Relaxed surfaces of GaSi3C3N (Pm)

Miller indices refer to the conventional cell with roughly a = 5.1 Å, b = 3.1 Å, c = 5.4 Å, beta = 90.2°. A slab's termination, or an adsorbate's site, needn't be the most stable one. Unless it was free, the lattice is the bulk crystal's, which may come from another functional.

A (001) slab (9 C, 3 Ga, 3 N and 9 Si atoms), relaxed in r2SCAN with the first 8 atoms held:
24
Lattice="3.0923 0 0 0 5.0721 0 0 0 28.3666" pbc="T T F"
N 1.546 0.703 12.334
Si 1.546 2.517 12.423
C 0 3.045 13.323
Ga 0 5.052 13.355
Si 0 2.542 15.138
C 0 0.667 15.222
Si 1.546 0.022 16.03
C 1.546 3.195 16.032
N 1.546 0.745 7.04
Si 1.546 2.354 7.357
Ga 0 0.021 7.898
C 0 3.114 7.912
C 0 0.695 9.842
Si 0 2.558 9.813
Si 1.546 0.07 10.661
C 1.546 3.234 10.651
N 1.546 0.678 17.696
Si 1.546 2.496 17.804
C 0 3.011 18.674
Ga 0 5.011 18.72
C 0 0.712 20.645
Si 0 2.574 20.575
Si 1.546 4.967 21.164
C 1.546 3.244 21.252

A (011) slab (12 C, 4 Ga, 4 N and 12 Si atoms), relaxed in r2SCAN with the first 16 atoms held:
32
Lattice="5.0721 0 0 -0.0227 6.1918 0 0 0 22.9258" pbc="T T F"
C 3.045 4.618 9.649
Si 0.045 1.544 9.662
C 3.218 1.546 9.663
Ga 5.052 4.646 9.665
N 0.703 2.989 10.495
Si 2.517 3.066 10.539
C 0.689 0.072 10.598
Si 2.542 6.191 10.556
C 3.218 0.001 12.342
C 3.045 3.073 12.328
Ga 5.052 3.102 12.344
Si 0.022 6.191 12.341
N 0.703 1.445 13.174
Si 2.517 1.521 13.218
Si 2.542 4.647 13.235
C 0.667 4.719 13.277
C 3.1 6.166 7.008
Ga 4.994 0.01 7.078
C 3.288 3.097 7.098
Si 5.005 3.084 7.262
N 0.751 4.546 7.746
Si 2.622 1.529 7.788
Si 2.575 4.632 7.765
C 0.754 1.601 7.903
Ga 0.032 1.547 15.134
C 3.123 1.524 15.062
Si 0.083 4.644 15.073
C 3.262 4.65 15.093
Si 2.398 6.158 15.611
Si 2.418 3.105 15.672
N 0.751 6.09 15.814
C 0.718 3.172 15.887

A (013) slab (21 C, 7 Ga, 7 N and 21 Si atoms), relaxed in r2SCAN with the first 24 atoms held:
56
Lattice="5.0721 0 0 -0.0227 10.7162 0 0 0 23.4057" pbc="T T F"
N 0.703 6.189 10.066
Si 2.517 6.233 10.142
C 3.045 8.022 10.147
C 0.689 0.934 10.244
Si 2.565 0.892 10.172
Si 0.045 2.677 10.169
C 3.218 2.678 10.171
Ga 5.052 8.038 10.176
N 0.703 3.512 11.614
Si 0.045 0 11.717
C 3.218 0.001 11.719
Si 2.517 3.556 11.69
C 3.045 5.345 11.695
Ga 5.052 5.361 11.724
Si 2.542 8.931 11.719
C 0.667 8.973 11.792
N 0.703 0.835 13.162
Si 2.517 0.879 13.238
C 3.045 2.668 13.243
Ga 5.052 2.684 13.272
C 0.667 6.296 13.34
Si 2.542 6.254 13.267
Si 0.022 8.039 13.265
C 3.195 8.04 13.267
N 0.774 0.893 7.011
C 3.122 2.685 7.031
C 3.299 7.998 7.143
Ga 5.001 2.579 7.168
C 0.778 6.265 7.162
Si 2.403 1.104 7.283
Si 2.518 6.4 7.317
Si 5.027 7.826 7.304
N 0.724 8.89 8.457
Ga 0.011 0.024 8.552
Si 2.585 3.55 8.563
Si 0.079 5.316 8.589
C 3.256 5.325 8.627
Si 2.535 8.924 8.551
C 3.064 10.69 8.575
C 0.718 3.604 8.69
N 0.694 8.867 14.734
C 3.223 5.342 14.848
Si 0.048 5.355 14.849
Si 2.506 8.922 14.831
C 3.048 10.682 14.792
C 0.696 3.639 14.921
Si 2.561 3.561 14.862
Ga 5.04 10.708 14.893
Si 2.441 1.079 16.133
Si 2.415 6.435 16.083
Si 5.012 2.509 16.166
N 0.749 6.231 16.231
Ga 4.937 7.907 16.229
C 3.275 2.643 16.285
C 0.735 0.948 16.43
C 3.057 8.047 16.367

A (010) slab (12 C, 4 Ga, 4 N and 12 Si atoms), relaxed in r2SCAN with the first 16 atoms held:
32
Lattice="5.0721 0 0 -0.0227 5.3643 0 0 0 24.763" pbc="T T F"
Si 2.565 1.782 10.062
C 0.689 1.865 10.062
C 3.045 5.33 10.062
Ga -0.02 5.363 10.062
Si 0.045 2.673 11.608
C 3.218 2.675 11.608
N 0.703 4.342 11.608
Si 2.517 4.43 11.608
Si 2.565 1.782 13.155
C 0.689 1.865 13.155
C 3.045 5.33 13.155
Ga -0.02 5.363 13.155
Si 0.045 2.673 14.701
C 3.218 2.675 14.701
N 0.703 4.342 14.701
Si 2.517 4.43 14.701
Ga 5.018 0.112 7.02
C 0.76 1.836 7.026
C 3.116 5.321 6.998
Si 2.471 1.593 7.213
Si 0.066 2.689 8.466
C 3.246 2.689 8.522
N 0.715 4.345 8.5
Si 2.522 4.424 8.454
Ga 0.01 0.009 16.288
C 0.716 1.843 16.272
Si 2.585 1.794 16.274
C 3.065 5.361 16.275
Si 5.009 2.849 17.559
Si 2.444 4.272 17.596
C 3.277 2.717 17.75
N 0.759 4.321 17.794

A (010) slab (24 C, 8 Ga, 8 N and 24 Si atoms), relaxed in r2SCAN:
64
Lattice="5.0721 0 0 -0.0454 10.7286 0 0 0 26.3092" pbc="T T F"
N 0.755 9.663 6.948
C 3.274 8.067 7.009
Si 4.994 8.203 7.23
Si 2.416 9.581 7.216
Ga 0.021 0.108 8.36
C 3.111 0.008 8.452
C 3.083 5.313 8.543
Si 2.587 7.044 8.454
C 0.714 7.175 8.479
C 0.723 1.864 8.589
Ga 4.961 5.386 8.619
Si 2.428 1.692 8.78
Si 2.531 4.454 10.023
C 3.197 8.04 10.041
N 0.687 9.705 10.007
Si 0.061 2.695 10.052
C 3.242 2.695 10.088
N 0.715 4.355 10.064
Si 0.023 8.044 10.058
Si 2.49 9.774 10.068
Ga 0.01 0.018 11.564
Si 2.556 1.798 11.64
C 0.684 1.89 11.635
C 3.036 5.322 11.63
Ga 5.043 5.359 11.628
Si 2.546 7.138 11.592
C 0.669 7.227 11.587
C 3.023 10.711 11.582
Si 0.02 8.049 13.129
C 3.193 8.05 13.132
N 0.675 9.718 13.122
Si 2.488 9.802 13.137
Si 0.042 2.684 13.18
C 3.216 2.685 13.177
N 0.698 4.353 13.187
Si 2.511 4.438 13.173
Si 2.569 1.774 14.718
C 0.691 1.862 14.722
C 3.046 5.346 14.727
Ga -0.013 5.382 14.746
Si 2.533 7.162 14.669
C 0.662 7.254 14.674
C 3.014 10.687 14.68
Ga 5.02 10.723 14.682
Si 2.512 4.41 16.241
C 3.219 8.059 16.221
N 0.692 9.719 16.245
Si 0.045 2.68 16.251
C 3.22 2.676 16.268
N 0.71 4.34 16.302
Si 0.039 8.059 16.257
Si 2.508 9.818 16.287
Si 2.406 7.057 17.529
Ga 4.984 0.022 17.69
C 0.701 7.228 17.72
C 0.737 1.811 17.83
C 3.06 10.677 17.767
Si 2.609 1.679 17.855
C 3.088 5.372 17.857
Ga -0.001 5.472 17.95
Si 5.017 2.838 19.079
Si 2.439 4.217 19.093
C 3.297 2.703 19.301
N 0.778 4.299 19.362
